Relaxed structures from a DFT study of the reaction Al (second layer) + Si (top layer) → Al (top layer) + Si (second layer) (direct exchange between the top two layers; the two bonded atoms swap places directly, with no adatom or vacancy to help) on clean Si(001)-2×1, strained by +1.5% in its plane

They can include metastable forms and reference structures, such as a clean host or a free molecule. Learned potentials proposed many of the starting structures, and made any amorphous part.

A slab (AlH32Si111, net moment 1 μB), relaxed in r2SCAN+rVV10 with the first 64 atoms held:
144
Lattice="15.6054 0 0 0 15.6054 0 0 0 22.5" pbc="T T F"
H 1.951 0.807 6
H 5.852 0.807 6
H 9.753 0.807 6
H 13.655 0.807 6
H 1.951 3.094 6
H 5.852 3.094 6
H 9.753 3.094 6
H 13.655 3.094 6
H 1.951 4.708 6
H 5.852 4.708 6
H 9.753 4.708 6
H 13.655 4.708 6
H 1.951 6.996 6
H 5.852 6.996 6
H 9.753 6.996 6
H 13.655 6.996 6
H 1.951 8.61 6
H 5.852 8.61 6
H 9.753 8.61 6
H 13.655 8.61 6
H 1.951 10.897 6
H 5.852 10.897 6
H 9.753 10.897 6
H 13.655 10.897 6
H 1.951 12.511 6
H 5.852 12.511 6
H 9.753 12.511 6
H 13.655 12.511 6
H 1.951 14.798 6
H 5.852 14.798 6
H 9.753 14.798 6
H 13.655 14.798 6
Si 1.951 1.951 6.955
Si 5.852 1.951 6.955
Si 9.753 1.951 6.955
Si 13.655 1.951 6.955
Si 1.951 5.852 6.955
Si 5.852 5.852 6.955
Si 9.753 5.852 6.955
Si 13.655 5.852 6.955
Si 1.951 9.753 6.955
Si 5.852 9.753 6.955
Si 9.753 9.753 6.955
Si 13.655 9.753 6.955
Si 1.951 13.655 6.955
Si 5.852 13.655 6.955
Si 9.753 13.655 6.955
Si 13.655 13.655 6.955
Si 0 1.951 8.3
Si 3.901 1.951 8.3
Si 7.803 1.951 8.3
Si 11.704 1.951 8.3
Si 0 5.852 8.3
Si 3.901 5.852 8.3
Si 7.803 5.852 8.3
Si 11.704 5.852 8.3
Si 0 9.753 8.3
Si 3.901 9.753 8.3
Si 7.803 9.753 8.3
Si 11.704 9.753 8.3
Si 0 13.655 8.3
Si 3.901 13.655 8.3
Si 7.803 13.655 8.3
Si 11.704 13.655 8.3
Si 7.787 0 9.643
Si 11.772 0 9.636
Si 3.909 3.895 9.638
Si 15.534 3.9 9.633
Si 3.96 7.806 9.633
Si 11.759 7.798 9.646
Si 15.588 7.804 9.64
Si 3.925 11.702 9.645
Si 7.742 11.704 9.638
Si 11.729 11.71 9.638
Si 15.553 11.706 9.632
Si 3.966 15.602 9.636
Si 15.598 15.603 9.639
Si 7.741 3.908 9.654
Si 11.699 3.909 9.658
Si 7.789 7.796 9.66
Si 9.79 0.013 10.875
Si 1.907 3.892 10.87
Si 9.709 3.968 10.929
Si 1.979 7.802 10.874
Si 9.792 7.797 10.913
Si 1.925 11.699 10.878
Si 9.73 11.726 10.866
Si 1.99 15.6 10.879
Si 5.805 3.901 11.084
Si 13.623 3.903 11.084
Si 5.861 7.793 11.086
Si 13.683 7.803 11.085
Si 5.832 11.688 11.095
Si 13.643 11.712 11.072
Si 5.878 15.592 11.086
Si 13.694 15.598 11.075
Si 1.953 1.946 12.184
Si 9.776 1.979 12.169
Si 1.903 5.844 12.169
Si 1.962 9.749 12.188
Si 9.764 9.78 12.16
Si 1.958 13.649 12.184
Si 9.762 13.672 12.194
Si 9.742 5.894 12.327
Si 5.837 1.939 12.474
Si 13.678 1.94 12.461
Si 5.748 5.846 12.469
Si 13.675 5.853 12.488
Si 5.875 9.735 12.496
Si 13.685 9.768 12.461
Si 5.856 13.64 12.489
Si 13.67 13.652 12.479
Si 3.781 1.844 13.721
Si 11.622 1.838 13.672
Si 7.924 1.891 13.671
Si 0.121 2.046 13.71
Si 0.109 5.743 13.717
Si 3.713 5.954 13.68
Si 3.798 9.643 13.717
Si 11.624 9.707 13.667
Si 7.971 9.814 13.697
Si 0.128 9.86 13.71
Si 0.127 13.546 13.713
Si 7.914 13.477 13.736
Si 3.789 13.749 13.716
Si 11.61 13.766 13.713
Si 11.662 5.964 13.765
Al 7.706 5.752 13.929
Si 2.88 3.896 14.436
Si 0.991 7.801 14.437
Si 2.91 11.695 14.442
Si 10.708 11.725 14.43
Si 8.853 15.486 14.415
Si 1.002 15.601 14.439
Si 10.881 3.888 14.504
Si 8.798 7.786 14.554
Si 8.621 3.751 14.912
Si 11.072 7.87 15.049
Si 11.076 0.006 15.133
Si 0.654 3.892 15.134
Si 3.215 7.793 15.121
Si 8.484 11.648 15.145
Si 0.681 11.701 15.134
Si 3.229 15.598 15.131

A slab (AlH32Si111, net moment 1 μB), relaxed in r2SCAN+rVV10 with the first 64 atoms held:
144
Lattice="15.6054 0 0 0 15.6054 0 0 0 22.5" pbc="T T F"
H 1.951 0.807 6
H 5.852 0.807 6
H 9.753 0.807 6
H 13.655 0.807 6
H 1.951 3.094 6
H 5.852 3.094 6
H 9.753 3.094 6
H 13.655 3.094 6
H 1.951 4.708 6
H 5.852 4.708 6
H 9.753 4.708 6
H 13.655 4.708 6
H 1.951 6.996 6
H 5.852 6.996 6
H 9.753 6.996 6
H 13.655 6.996 6
H 1.951 8.61 6
H 5.852 8.61 6
H 9.753 8.61 6
H 13.655 8.61 6
H 1.951 10.897 6
H 5.852 10.897 6
H 9.753 10.897 6
H 13.655 10.897 6
H 1.951 12.511 6
H 5.852 12.511 6
H 9.753 12.511 6
H 13.655 12.511 6
H 1.951 14.798 6
H 5.852 14.798 6
H 9.753 14.798 6
H 13.655 14.798 6
Si 1.951 1.951 6.955
Si 5.852 1.951 6.955
Si 9.753 1.951 6.955
Si 13.655 1.951 6.955
Si 1.951 5.852 6.955
Si 5.852 5.852 6.955
Si 9.753 5.852 6.955
Si 13.655 5.852 6.955
Si 1.951 9.753 6.955
Si 5.852 9.753 6.955
Si 9.753 9.753 6.955
Si 13.655 9.753 6.955
Si 1.951 13.655 6.955
Si 5.852 13.655 6.955
Si 9.753 13.655 6.955
Si 13.655 13.655 6.955
Si 0 1.951 8.3
Si 3.901 1.951 8.3
Si 7.803 1.951 8.3
Si 11.704 1.951 8.3
Si 0 5.852 8.3
Si 3.901 5.852 8.3
Si 7.803 5.852 8.3
Si 11.704 5.852 8.3
Si 0 9.753 8.3
Si 3.901 9.753 8.3
Si 7.803 9.753 8.3
Si 11.704 9.753 8.3
Si 0 13.655 8.3
Si 3.901 13.655 8.3
Si 7.803 13.655 8.3
Si 11.704 13.655 8.3
Si 3.924 0.002 9.645
Si 7.741 0 9.637
Si 3.961 3.898 9.633
Si 11.759 3.906 9.646
Si 15.588 3.9 9.641
Si 3.909 7.81 9.638
Si 15.534 7.804 9.633
Si 3.967 11.707 9.635
Si 7.787 11.704 9.643
Si 11.771 11.704 9.636
Si 15.598 11.707 9.639
Si 11.729 15.599 9.638
Si 15.553 15.603 9.633
Si 7.789 3.908 9.66
Si 7.74 7.796 9.654
Si 11.699 7.795 9.658
Si 1.925 0.004 10.878
Si 1.98 3.901 10.874
Si 9.792 3.907 10.913
Si 9.709 7.735 10.928
Si 1.906 7.812 10.871
Si 1.99 11.709 10.879
Si 9.789 11.691 10.876
Si 9.73 15.583 10.865
Si 5.831 0.017 11.094
Si 5.862 3.911 11.085
Si 13.683 3.9 11.086
Si 5.805 7.803 11.083
Si 13.623 7.801 11.084
Si 5.879 11.718 11.086
Si 13.694 11.712 11.076
Si 13.642 15.598 11.073
Si 9.765 1.923 12.159
Si 1.963 1.954 12.187
Si 1.903 5.858 12.169
Si 9.776 9.724 12.169
Si 1.953 9.759 12.184
Si 9.762 13.638 12.195
Si 1.959 13.66 12.185
Si 9.74 5.81 12.327
Si 13.685 1.935 12.463
Si 5.876 1.97 12.496
Si 5.748 5.859 12.468
Si 13.676 5.851 12.489
Si 5.836 9.766 12.473
Si 13.678 9.765 12.462
Si 5.856 13.67 12.487
Si 13.67 13.657 12.48
Si 0.129 1.841 13.711
Si 7.972 1.889 13.695
Si 11.622 1.997 13.667
Si 3.799 2.062 13.717
Si 3.712 5.75 13.678
Si 0.11 5.96 13.716
Si 0.121 9.659 13.711
Si 7.922 9.814 13.669
Si 3.781 9.863 13.721
Si 11.621 9.867 13.673
Si 11.61 13.545 13.715
Si 3.79 13.561 13.716
Si 0.128 13.762 13.714
Si 7.912 13.835 13.737
Si 11.662 5.742 13.765
Al 7.705 5.953 13.93
Si 2.913 0.01 14.441
Si 0.991 3.901 14.438
Si 2.883 7.81 14.434
Si 1.005 11.709 14.439
Si 8.85 11.825 14.413
Si 10.706 15.585 14.432
Si 10.879 7.817 14.501
Si 8.799 3.92 14.552
Si 8.618 7.956 14.913
Si 11.071 3.835 15.049
Si 0.684 0 15.135
Si 8.481 0.057 15.148
Si 3.215 3.912 15.118
Si 0.659 7.812 15.13
Si 3.233 11.713 15.135
Si 11.072 11.699 15.133

A slab (AlH32Si111, net moment 1 μB), relaxed in r2SCAN+rVV10 with the first 64 atoms held:
144
Lattice="15.6054 0 0 0 15.6054 0 0 0 22.5" pbc="T T F"
H 1.951 0.807 6
H 5.852 0.807 6
H 9.753 0.807 6
H 13.655 0.807 6
H 1.951 3.094 6
H 5.852 3.094 6
H 9.753 3.094 6
H 13.655 3.094 6
H 1.951 4.708 6
H 5.852 4.708 6
H 9.753 4.708 6
H 13.655 4.708 6
H 1.951 6.996 6
H 5.852 6.996 6
H 9.753 6.996 6
H 13.655 6.996 6
H 1.951 8.61 6
H 5.852 8.61 6
H 9.753 8.61 6
H 13.655 8.61 6
H 1.951 10.897 6
H 5.852 10.897 6
H 9.753 10.897 6
H 13.655 10.897 6
H 1.951 12.511 6
H 5.852 12.511 6
H 9.753 12.511 6
H 13.655 12.511 6
H 1.951 14.798 6
H 5.852 14.798 6
H 9.753 14.798 6
H 13.655 14.798 6
Si 1.951 1.951 6.955
Si 5.852 1.951 6.955
Si 9.753 1.951 6.955
Si 13.655 1.951 6.955
Si 1.951 5.852 6.955
Si 5.852 5.852 6.955
Si 9.753 5.852 6.955
Si 13.655 5.852 6.955
Si 1.951 9.753 6.955
Si 5.852 9.753 6.955
Si 9.753 9.753 6.955
Si 13.655 9.753 6.955
Si 1.951 13.655 6.955
Si 5.852 13.655 6.955
Si 9.753 13.655 6.955
Si 13.655 13.655 6.955
Si 0 1.951 8.3
Si 3.901 1.951 8.3
Si 7.803 1.951 8.3
Si 11.704 1.951 8.3
Si 0 5.852 8.3
Si 3.901 5.852 8.3
Si 7.803 5.852 8.3
Si 11.704 5.852 8.3
Si 0 9.753 8.3
Si 3.901 9.753 8.3
Si 7.803 9.753 8.3
Si 11.704 9.753 8.3
Si 0 13.655 8.3
Si 3.901 13.655 8.3
Si 7.803 13.655 8.3
Si 11.704 13.655 8.3
Si 11.767 0 9.635
Si 15.59 -0.001 9.642
Si 3.915 3.897 9.637
Si 15.547 3.898 9.633
Si 3.966 7.805 9.64
Si 7.788 7.804 9.649
Si 15.587 7.803 9.641
Si 3.915 11.708 9.639
Si 7.746 11.701 9.646
Si 11.715 11.703 9.648
Si 15.548 11.707 9.63
Si 3.96 15.603 9.633
Si 7.784 15.603 9.637
Si 7.762 3.906 9.654
Si 11.718 3.905 9.651
Si 11.748 7.802 9.654
Si 1.984 -0.001 10.878
Si 9.783 -0.001 10.867
Si 1.919 3.898 10.876
Si 9.74 3.929 10.928
Si 1.982 7.804 10.875
Si 9.768 7.808 10.92
Si 1.917 11.706 10.876
Si 9.725 11.689 10.905
Si 13.683 -0.001 11.085
Si 5.823 3.892 11.072
Si 13.638 3.89 11.077
Si 5.879 7.811 11.092
Si 13.68 7.804 11.084
Si 5.818 11.709 11.079
Si 13.637 11.715 11.07
Si 5.872 15.595 11.074
Si 1.951 1.949 12.185
Si 9.79 1.943 12.181
Si 1.95 5.851 12.177
Si 1.95 9.755 12.182
Si 9.707 9.75 12.244
Si 1.951 13.655 12.185
Si 9.76 13.662 12.184
Si 9.74 5.876 12.271
Si 5.831 1.936 12.463
Si 13.658 1.943 12.484
Si 5.823 5.834 12.459
Si 13.685 5.84 12.464
Si 5.848 9.776 12.482
Si 13.679 9.772 12.458
Si 5.851 13.657 12.484
Si 13.659 13.653 12.48
Si 3.781 1.841 13.716
Si 11.594 1.837 13.704
Si 7.906 1.934 13.663
Si 0.117 2.049 13.711
Si 0.127 5.744 13.708
Si 7.833 5.779 13.732
Si 11.655 5.898 13.722
Si 3.776 5.953 13.702
Si 3.783 9.657 13.703
Si 11.638 9.709 13.7
Si 0.122 9.862 13.71
Si 0.117 13.552 13.713
Si 7.922 13.567 13.711
Si 3.785 13.757 13.714
Si 11.596 13.756 13.709
Si 7.865 9.911 13.759
Si 2.904 3.897 14.435
Si 0.997 7.804 14.43
Si 2.9 11.706 14.438
Si 10.683 11.722 14.429
Si 0.998 15.604 14.441
Si 8.858 15.563 14.433
Si 10.941 3.877 14.671
Al 8.676 7.836 14.661
Si 8.636 3.854 14.76
Si 11.118 7.81 14.978
Si 0.677 3.897 15.125
Si 3.225 7.805 15.113
Si 0.672 11.706 15.13
Si 8.464 11.752 15.138
Si 3.227 15.601 15.133
Si 11.08 15.597 15.14

A slab (AlH32Si111, net moment 1 μB), relaxed in r2SCAN+rVV10 with the first 64 atoms held:
144
Lattice="15.6054 0 0 0 15.6054 0 0 0 22.5" pbc="T T F"
H 1.951 0.807 6
H 5.852 0.807 6
H 9.753 0.807 6
H 13.655 0.807 6
H 1.951 3.094 6
H 5.852 3.094 6
H 9.753 3.094 6
H 13.655 3.094 6
H 1.951 4.708 6
H 5.852 4.708 6
H 9.753 4.708 6
H 13.655 4.708 6
H 1.951 6.996 6
H 5.852 6.996 6
H 9.753 6.996 6
H 13.655 6.996 6
H 1.951 8.61 6
H 5.852 8.61 6
H 9.753 8.61 6
H 13.655 8.61 6
H 1.951 10.897 6
H 5.852 10.897 6
H 9.753 10.897 6
H 13.655 10.897 6
H 1.951 12.511 6
H 5.852 12.511 6
H 9.753 12.511 6
H 13.655 12.511 6
H 1.951 14.798 6
H 5.852 14.798 6
H 9.753 14.798 6
H 13.655 14.798 6
Si 1.951 1.951 6.955
Si 5.852 1.951 6.955
Si 9.753 1.951 6.955
Si 13.655 1.951 6.955
Si 1.951 5.852 6.955
Si 5.852 5.852 6.955
Si 9.753 5.852 6.955
Si 13.655 5.852 6.955
Si 1.951 9.753 6.955
Si 5.852 9.753 6.955
Si 9.753 9.753 6.955
Si 13.655 9.753 6.955
Si 1.951 13.655 6.955
Si 5.852 13.655 6.955
Si 9.753 13.655 6.955
Si 13.655 13.655 6.955
Si 0 1.951 8.3
Si 3.901 1.951 8.3
Si 7.803 1.951 8.3
Si 11.704 1.951 8.3
Si 0 5.852 8.3
Si 3.901 5.852 8.3
Si 7.803 5.852 8.3
Si 11.704 5.852 8.3
Si 0 9.753 8.3
Si 3.901 9.753 8.3
Si 7.803 9.753 8.3
Si 11.704 9.753 8.3
Si 0 13.655 8.3
Si 3.901 13.655 8.3
Si 7.803 13.655 8.3
Si 11.704 13.655 8.3
Si 7.787 -0.001 9.645
Si 11.768 -0.001 9.639
Si 15.594 -0.001 9.644
Si 3.905 3.891 9.634
Si 15.536 3.897 9.63
Si 3.967 7.8 9.635
Si 11.774 7.8 9.632
Si 15.593 7.802 9.641
Si 3.922 11.702 9.64
Si 7.743 11.705 9.638
Si 11.73 11.712 9.637
Si 15.556 11.707 9.63
Si 3.969 15.602 9.64
Si 7.736 3.913 9.661
Si 11.684 3.919 9.674
Si 7.787 7.797 9.652
Si 9.786 0.038 10.878
Si 1.906 3.888 10.87
Si 1.985 7.798 10.875
Si 9.803 7.833 10.871
Si 1.926 11.699 10.876
Si 9.733 11.762 10.869
Si 1.989 15.602 10.88
Si 9.687 4.009 10.968
Si 5.796 3.88 11.081
Si 13.626 3.888 11.075
Si 5.869 7.765 11.091
Si 13.687 7.792 11.084
Si 5.827 11.681 11.085
Si 13.646 11.716 11.067
Si 5.883 15.587 11.095
Si 13.686 15.6 11.086
Si 9.76 9.8 12.128
Si 1.952 1.945 12.191
Si 9.753 1.994 12.181
Si 1.917 5.84 12.167
Si 1.964 9.748 12.185
Si 1.957 13.648 12.182
Si 9.756 13.699 12.21
Si 9.752 6.015 12.345
Si 13.706 9.765 12.444
Si 5.858 1.928 12.491
Si 13.659 1.944 12.477
Si 5.78 5.806 12.481
Si 13.697 5.827 12.476
Si 5.861 9.721 12.47
Si 5.855 13.624 12.488
Si 13.667 13.649 12.485
Si 7.96 9.736 13.634
Si 11.639 9.747 13.624
Si 3.79 1.834 13.724
Si 11.589 1.85 13.689
Si 7.947 1.902 13.704
Si 0.115 2.045 13.716
Si 0.124 5.728 13.716
Si 3.73 5.93 13.676
Si 11.686 5.856 13.746
Si 3.8 9.631 13.715
Si 0.136 9.857 13.711
Si 7.902 13.432 13.75
Si 0.128 13.544 13.712
Si 3.787 13.737 13.712
Si 11.608 13.772 13.729
Al 7.728 5.499 13.965
Si 2.884 3.878 14.44
Si 0.994 7.792 14.43
Si 2.911 11.682 14.439
Si 10.689 11.732 14.427
Si 8.824 15.452 14.409
Si 1.002 15.599 14.439
Si 10.684 3.85 14.491
Si 8.658 7.636 14.475
Si 10.963 7.822 14.79
Si 11.046 0.006 15.139
Si 0.659 3.884 15.144
Si 3.219 7.775 15.108
Si 8.469 11.565 15.117
Si 0.682 11.699 15.135
Si 3.229 15.587 15.128
Si 8.523 3.61 15.265

A slab (AlH32Si111, net moment 1 μB), relaxed in r2SCAN+rVV10 with the first 64 atoms held:
144
Lattice="15.6054 0 0 0 15.6054 0 0 0 22.5" pbc="T T F"
H 1.951 0.807 6
H 5.852 0.807 6
H 9.753 0.807 6
H 13.655 0.807 6
H 1.951 3.094 6
H 5.852 3.094 6
H 9.753 3.094 6
H 13.655 3.094 6
H 1.951 4.708 6
H 5.852 4.708 6
H 9.753 4.708 6
H 13.655 4.708 6
H 1.951 6.996 6
H 5.852 6.996 6
H 9.753 6.996 6
H 13.655 6.996 6
H 1.951 8.61 6
H 5.852 8.61 6
H 9.753 8.61 6
H 13.655 8.61 6
H 1.951 10.897 6
H 5.852 10.897 6
H 9.753 10.897 6
H 13.655 10.897 6
H 1.951 12.511 6
H 5.852 12.511 6
H 9.753 12.511 6
H 13.655 12.511 6
H 1.951 14.798 6
H 5.852 14.798 6
H 9.753 14.798 6
H 13.655 14.798 6
Si 1.951 1.951 6.955
Si 5.852 1.951 6.955
Si 9.753 1.951 6.955
Si 13.655 1.951 6.955
Si 1.951 5.852 6.955
Si 5.852 5.852 6.955
Si 9.753 5.852 6.955
Si 13.655 5.852 6.955
Si 1.951 9.753 6.955
Si 5.852 9.753 6.955
Si 9.753 9.753 6.955
Si 13.655 9.753 6.955
Si 1.951 13.655 6.955
Si 5.852 13.655 6.955
Si 9.753 13.655 6.955
Si 13.655 13.655 6.955
Si 0 1.951 8.3
Si 3.901 1.951 8.3
Si 7.803 1.951 8.3
Si 11.704 1.951 8.3
Si 0 5.852 8.3
Si 3.901 5.852 8.3
Si 7.803 5.852 8.3
Si 11.704 5.852 8.3
Si 0 9.753 8.3
Si 3.901 9.753 8.3
Si 7.803 9.753 8.3
Si 11.704 9.753 8.3
Si 0 13.655 8.3
Si 3.901 13.655 8.3
Si 7.803 13.655 8.3
Si 11.704 13.655 8.3
Si 11.756 0.003 9.648
Si 3.922 3.901 9.646
Si 7.756 3.901 9.649
Si 15.545 3.901 9.635
Si 3.956 7.809 9.628
Si 11.756 7.8 9.649
Si 15.59 7.806 9.638
Si 3.916 11.704 9.645
Si 7.736 11.704 9.636
Si 11.719 11.704 9.643
Si 15.543 11.704 9.636
Si 3.956 15.599 9.627
Si 15.59 15.602 9.638
Si 7.793 0.001 9.65
Si 11.72 3.901 9.651
Si 7.793 7.802 9.65
Si 9.782 0.017 10.917
Si 1.919 3.901 10.876
Si 9.732 3.902 10.914
Si 1.982 7.806 10.874
Si 9.782 7.786 10.917
Si 1.916 11.704 10.879
Si 9.716 11.705 10.872
Si 1.982 15.601 10.874
Si 5.835 3.901 11.089
Si 13.638 3.901 11.085
Si 5.865 7.823 11.064
Si 13.687 7.809 11.078
Si 5.823 11.704 11.089
Si 13.631 11.704 11.083
Si 5.865 15.585 11.064
Si 13.687 15.599 11.078
Si 1.95 1.947 12.179
Si 1.95 5.855 12.178
Si 1.952 9.754 12.186
Si 9.753 9.762 12.194
Si 9.753 13.647 12.194
Si 1.952 13.654 12.185
Si 9.776 1.969 12.253
Si 9.777 5.834 12.254
Si 5.818 1.918 12.447
Si 5.818 5.884 12.448
Si 13.67 1.938 12.467
Si 13.67 5.865 12.468
Si 5.853 9.756 12.488
Si 13.662 9.758 12.479
Si 13.663 13.65 12.479
Si 5.853 13.651 12.489
Si 3.776 1.836 13.705
Si 7.834 1.88 13.716
Si 11.641 1.896 13.727
Si 0.12 2.046 13.702
Si 0.12 5.756 13.701
Si 7.833 5.922 13.717
Si 11.64 5.908 13.728
Si 3.777 5.966 13.705
Si 3.785 9.653 13.714
Si 11.601 9.667 13.712
Si 0.119 9.858 13.715
Si 7.917 9.895 13.728
Si 0.12 13.548 13.713
Si 7.917 13.512 13.729
Si 11.602 13.74 13.711
Si 3.784 13.756 13.714
Si 2.915 3.901 14.424
Si 0.998 7.805 14.44
Si 8.853 7.883 14.402
Si 2.9 11.704 14.439
Si 8.85 15.524 14.405
Si 0.998 15.601 14.439
Si 10.71 11.704 14.452
Al 8.808 3.901 14.619
Si 11.219 3.901 14.887
Si 11.067 0.003 15.089
Si 0.688 3.901 15.1
Si 3.228 7.807 15.129
Si 11.069 7.8 15.093
Si 0.673 11.703 15.134
Si 3.227 15.602 15.131
Si 8.476 11.703 15.169
